Relaxed surfaces of ZrGe2O6 (P42/mnm)

Miller indices refer to the conventional cell with roughly a = 4.5 Å, c = 9.0 Å. A slab's termination, or an adsorbate's site, needn't be the most stable one. Unless it was free, the lattice is the bulk crystal's, which may come from another functional.

A (110) slab (24 Ge, 72 O and 12 Zr atoms), relaxed in r2SCAN+rVV10 with the first 36 atoms held:
108
Lattice="6.4642 0 0 0 8.9762 0 0 0 33.7944" pbc="T T F"
O 0 2.883 13.964
O 0 6.094 13.964
O 0 0 14.117
Zr 3.232 0 15.281
Ge 0 1.497 15.281
O 1.915 1.606 15.281
O 4.549 1.606 15.281
Ge 3.232 2.991 15.281
Zr 0 4.488 15.281
O 2.068 4.488 15.281
O 4.397 4.488 15.281
Ge 3.232 5.985 15.281
O 1.915 7.371 15.281
O 4.549 7.371 15.281
Ge 0 7.479 15.281
O 0 0 16.446
O 0 2.883 16.598
O 0 6.094 16.598
O 3.232 2.883 17.196
O 3.232 6.094 17.196
O 3.232 0 17.349
Zr 0 0 18.513
Ge 3.232 1.497 18.513
O 1.317 1.606 18.513
O 5.147 1.606 18.513
Ge 0 2.991 18.513
O 1.165 4.488 18.513
Zr 3.232 4.488 18.513
O 5.3 4.488 18.513
Ge 0 5.985 18.513
O 1.317 7.371 18.513
O 5.147 7.371 18.513
Ge 3.232 7.479 18.513
O 3.232 0 19.678
O 3.232 2.883 19.83
O 3.232 6.094 19.83
O 0 2.833 7.499
O 0 6.143 7.499
O 0 0 7.596
Zr 0 4.488 8.53
Ge 0 1.487 8.665
O 2.011 1.669 8.688
O 4.453 1.669 8.688
O 2.011 7.307 8.688
O 4.453 7.307 8.688
Ge 0 7.489 8.665
Zr 3.232 0 8.821
O 2.09 4.488 8.804
O 4.374 4.488 8.804
Ge 3.232 3.025 9.062
Ge 3.232 5.952 9.062
O 0 0 9.957
O 0 2.887 10.11
O 0 6.089 10.11
O 3.232 0 10.807
O 3.232 2.921 10.841
O 3.232 6.055 10.841
Zr 0 0 12.009
O 1.339 1.588 12.044
O 5.126 1.588 12.044
Ge 0 2.999 11.953
Ge 0 5.977 11.953
O 1.339 7.388 12.044
O 5.126 7.388 12.044
Ge 3.232 1.486 12.067
O 1.18 4.488 12.062
O 5.284 4.488 12.062
Ge 3.232 7.49 12.067
Zr 3.232 4.488 12.276
O 3.232 0 13.183
O 3.232 2.826 13.405
O 3.232 6.15 13.405
O 0 2.826 20.39
O 0 6.15 20.39
O 0 0 20.611
Zr 0 4.488 21.518
Ge 0 1.486 21.728
O 2.052 4.488 21.732
O 4.413 4.488 21.732
Ge 0 7.49 21.728
Zr 3.232 0 21.786
O 1.894 1.588 21.75
O 4.571 1.588 21.75
Ge 3.232 2.999 21.841
Ge 3.232 5.977 21.841
O 1.894 7.388 21.75
O 4.571 7.388 21.75
O 0 0 22.987
O 0 2.921 22.953
O 0 6.055 22.953
O 3.232 2.887 23.685
O 3.232 6.089 23.685
O 3.232 0 23.837
Ge 0 3.025 24.733
Ge 0 5.952 24.733
Zr 0 0 24.974
O 1.142 4.488 24.991
O 5.323 4.488 24.991
Ge 3.232 1.487 25.129
O 1.221 1.669 25.106
O 5.243 1.669 25.106
O 1.221 7.307 25.106
O 5.243 7.307 25.106
Ge 3.232 7.489 25.129
Zr 3.232 4.488 25.264
O 3.232 0 26.198
O 3.232 2.833 26.295
O 3.232 6.143 26.295
